Relaxed structures: Sr3Au on amorphous HfO2

The learned potential PET-MAD made the oxide and the electrode by melting and quenching. DFT then relaxed the atoms toward forces of 0.1 eV/Å.

A periodic stack of oxide and electrode (Au7Hf42O84Sr19), relaxed in r2SCAN:
152
Lattice="10.5 0 0 0 10.5 0 0 0 24.9184" pbc="T T T"
O 6.312 6.086 0.077
O 0.008 2.294 0.159
O 5.169 3.757 0.224
O 2.7 4.409 0.26
O 7.044 8.892 0.278
O 8.402 0.407 0.485
Hf 1.01 0.537 0.487
O 0.374 9.093 0.517
Hf 0.641 4.233 0.555
O 2.894 7.405 0.647
O 9.132 7.309 0.685
Hf 7.449 3.914 0.755
Hf 4.339 5.683 0.781
O 5.197 1.053 1.309
Hf 3.542 2.766 1.32
Hf 0.776 7.277 1.372
Hf 7.286 7.274 1.413
Hf 3.873 8.974 1.895
O 2.333 10.228 1.915
Hf 8.832 1.664 2.061
O 1.632 2.958 2.077
O 9.388 3.769 2.075
O 0.801 5.462 2.242
O 0.079 0.661 2.319
O 5.208 7.274 2.274
O 7.012 2.756 2.425
O 4.146 4.578 2.439
O 7.289 5.417 2.523
O 2.405 7.948 3.145
O 10.346 8.063 3.14
O 7.566 0.352 3.286
Hf 5.716 1.263 3.285
O 3.922 2.221 3.328
O 7.697 7.986 3.459
Hf 0.915 9.794 3.526
O 4.696 9.877 3.468
Hf 0.551 3.748 3.638
O 9.289 2.459 4.044
Hf 7.935 4.091 4
Hf 6.058 6.901 4.269
Hf 4.057 3.936 4.437
O 2.149 4.759 4.517
O 9.719 5.07 4.498
Hf 9.365 7.067 4.654
O 6.091 3.23 4.757
Hf 2.427 6.77 4.75
O 9.854 10.318 4.822
O 4.433 5.913 4.893
Hf 7.626 9.712 4.96
O 2.219 10.249 4.952
O 1.02 2.465 5.249
O 7.447 5.818 5.176
O 5.735 0.625 5.351
O 5.931 8.502 5.432
O 0.677 7.195 5.559
Hf 4.099 9.694 5.553
Hf 9.759 1.551 5.89
O 3.233 7.965 6.116
O 8.632 8.286 6.051
O 8.328 3.11 6.299
O 3.737 3.169 6.276
O 7.963 0.53 6.548
Hf 6.592 2.125 6.514
Hf 2.375 1.78 6.676
O 3.5 0.179 7.22
Sr 1.062 8.893 7.303
O 0.514 0.957 7.373
Sr 8.276 5.05 7.864
Sr 3.727 4.889 8.206
Sr 7.829 9.272 8.438
Au 5.743 2.914 8.939
Sr 4.15 0.25 9.659
Sr 0.65 2.139 9.704
Au 9.712 7.359 9.832
Au 9.557 4.747 10.776
Sr 7.389 2.293 11.236
Au 6.713 9.711 11.337
Sr 6.846 6.492 11.435
Sr 1.731 6.859 11.6
Au 1.969 0.829 12.299
Sr 9.689 9.556 12.468
Sr 3.733 3.383 12.635
Sr 10.343 3.339 13.449
Sr 4.574 9.714 13.505
Au 1.467 8.433 14.381
Au 1.955 3.889 15.618
Sr 1.773 0.628 15.715
Sr 9.943 6.491 15.996
Sr 3.418 6.783 16.053
Sr 4.929 3.148 16.648
Sr 9.372 2.195 17.868
O 1.511 6.609 17.883
Sr 6.785 8.903 17.907
O 3.943 5.087 18.025
O 9.493 7.93 17.972
O 1.001 0.115 18.061
Hf 1.996 4.691 18.26
Hf 0.859 8.509 18.426
O 3.749 1.968 18.54
O 1.051 2.87 18.996
O 4.812 7.746 19.194
O 6.119 3.733 19.267
Hf 5.378 5.747 19.313
Hf 2.13 1.165 19.43
O 9.195 3.93 19.522
O 7.78 1.395 19.57
Hf 5.527 1.68 19.617
Hf 8.812 6.889 19.802
O 2.257 9.38 20.004
O 5.918 10.171 19.959
O 0.225 7.699 20.203
O 7.926 8.557 20.215
O 1.882 4.876 20.352
Hf 4.304 9.12 20.505
O 7.052 5.939 20.619
O 3.806 0.777 20.796
Hf 7.635 3.829 20.782
O 9.996 10.278 20.832
Hf 0.241 3.62 20.934
Hf 8.043 10.436 20.91
O 4.556 5.629 21.152
O 1.441 1.85 21.324
O 6.292 2.319 21.422
O 9.474 5.486 21.353
Hf 0.806 9.01 21.662
O 9.083 2.735 21.948
Hf 2.727 5.265 22.158
O 2.196 7.261 22.237
O 4.965 8.3 22.232
Hf 2.928 1.345 22.646
O 3.575 3.321 22.552
Hf 6.126 6.421 22.61
O 6.774 4.513 22.706
O 0.907 4.431 22.755
O 2.422 9.803 22.854
O 10.174 8.066 22.977
O 7.748 10.435 22.963
Hf 5.483 3.024 23.144
O 7.886 7.164 23.108
O 4.879 1.026 23.299
Hf 9.622 6.042 23.265
O 10.336 0.227 23.643
O 4.191 6.168 23.609
Hf 3.412 8.147 23.62
Hf 8.962 1.847 23.831
O 6.969 2.223 24.298
Hf 9.024 9.11 24.33
O 9.042 4.451 24.436
Hf 6.178 0.2 24.633
O 0.67 6.128 24.642
O 2.635 1.571 24.705
O 4.523 9.322 24.913

A periodic stack of oxide and electrode (Au7Hf42O84Sr19), relaxed in r2SCAN:
152
Lattice="10.5 0 0 0 10.5 0 0 0 24.8022" pbc="T T T"
Hf 5.551 1.943 0.007
Hf 8.3 4.81 0.134
Hf 8.241 9.71 0.182
Hf 5.555 6.986 0.421
O 1.838 0.498 0.54
O 9.692 8.326 0.494
O 4.329 0.574 0.984
O 7.014 0.901 0.995
O 1.727 5.7 0.978
O 6.679 8.754 1.037
O 4.791 3.405 1.119
O 1.612 8.329 1.198
O 2.163 3.095 1.373
O 7.109 6.039 1.392
O 9.698 5.466 1.516
O 4.198 8.388 1.519
O 4.26 5.871 1.653
O 10.305 2.343 1.759
O 7.892 3.614 1.854
O 9.079 10.285 2.027
Hf 0.652 4.267 2.262
Hf 8.386 1.725 2.443
Hf 2.768 7.1 2.382
Hf 5.672 10.019 2.363
Hf 2.677 1.142 2.473
Hf 10.385 8.749 2.524
Hf 4.481 4.308 2.953
O 1.288 10.248 3.03
Hf 8.136 5.488 3.146
O 8.887 7.398 3.344
O 6.652 0.988 3.434
O 2.353 4.957 3.361
O 1.036 7.215 3.51
O 3.911 10.293 3.481
O 3.911 2.522 3.618
O 6.179 4.926 3.79
O 9.816 4.316 3.871
O 6.136 9.051 4.073
O 1.586 1.943 4.289
O 3.474 7.362 4.266
O 8.915 1.612 4.384
O 10.024 9.325 4.596
Hf 1.015 0.059 5.05
Hf 7.266 0.206 5.235
O 4.011 4.804 5.194
Hf 1.847 6.159 5.154
Hf 4.395 8.999 5.191
O 7.814 6.055 5.266
Hf 10.106 2.916 5.444
Hf 2.958 3.091 5.393
Hf 9.033 7.689 5.383
Hf 5.845 5.631 5.785
O 1.304 4.228 5.883
O 2.467 9.568 5.942
O 5.442 0.066 6.219
O 0.241 6.941 6.18
O 5.33 7.496 6.321
O 7.988 9.116 6.277
O 0.216 1.274 6.455
O 7.524 1.552 6.69
O 3.624 2.279 7.022
O 6.02 4.187 7.145
Hf 5.677 2.143 7.201
Sr 1.552 8.589 8.049
Sr 10.448 5.241 8.094
Sr 6.428 8.881 8.237
Sr 9.136 1.469 8.514
Au 9.219 7.693 9.517
Sr 2.947 2.113 9.569
Sr 6.519 4.752 9.557
Au 6.103 1.572 9.853
Au 0.352 3.555 10.762
Sr 2.725 6.052 10.887
Sr 10.221 9.833 11.743
Au 4.657 3.537 11.934
Sr 5.088 10.05 12.092
Sr 9.415 6.12 12.211
Sr 7.669 2.322 12.902
Sr 1.843 3.356 13.595
Sr 5.528 6.307 13.577
Au 7.587 8.733 13.606
Au 4.635 1.979 14.381
Au 9.574 10.356 14.696
Sr 2.249 10.346 15.069
Sr 9.031 7.388 16.074
Sr 6.195 10.356 16.204
Sr 5.582 3.909 16.712
Sr 2.199 6.56 16.784
Sr 9.581 1.798 17.032
O 1.869 0.659 17.348
O 0.153 7.85 17.859
O 7.441 0.763 18.238
O 3.389 3.844 18.195
O 2.945 8.515 18.155
O 4.651 0.15 18.367
Hf 3.338 1.79 18.403
O 6.7 8.528 18.535
Hf 1.212 9.596 18.458
O 6.964 3.523 18.752
O 8.6 5.823 18.845
O 9.97 0.089 18.977
O 4.89 6.487 19.029
Hf 4.635 8.848 19.132
O 9.843 2.855 19.184
O 1.732 5.986 19.329
Hf 6.064 1.783 19.426
Hf 6.896 6.764 19.536
Hf 3.473 5.163 19.634
Hf 10.429 6.865 19.645
Hf 8.081 9.907 19.584
O 1.91 0.491 19.974
Hf 8.446 4.02 20.04
O 4.127 1.977 20.351
O 8.657 7.939 20.389
O 0.919 8.508 20.413
Hf 0.088 1.532 20.517
O 6.271 10.342 20.526
O 9.96 5.434 21.047
O 3.878 8.994 20.967
O 1.527 3.159 21.061
O 8.833 0.52 21.186
O 6.84 2.833 21.244
O 7.236 5.422 21.171
O 4.278 4.686 21.323
O 6.237 7.726 21.262
O 9.433 2.958 21.742
Hf 2.048 9.586 21.703
Hf 3.008 2.021 22.052
Hf 8.131 7.072 22.313
Hf 5.586 9.414 22.286
O 1.105 0.852 22.359
Hf 0.436 4.326 22.463
Hf 7.979 1.719 22.589
Hf 5.804 4.505 22.555
O 3.59 0.158 22.924
O 6.364 0.642 23.248
O 7.642 8.792 23.182
O 4.465 2.897 23.284
O 1.744 5.603 23.303
O 1.696 8.516 23.389
O 1.912 3.027 23.603
O 9.545 6.184 23.579
O 6.976 5.99 23.661
O 4.748 8.404 23.834
O 7.099 3.282 23.904
O 4.616 5.486 23.967
O 9.238 0.91 24.103
O 9.992 3.677 24.209
Hf 0.711 7.063 24.489
Hf 0.503 1.85 24.691
Hf 3.043 4.437 24.675
Hf 3.112 9.421 24.752
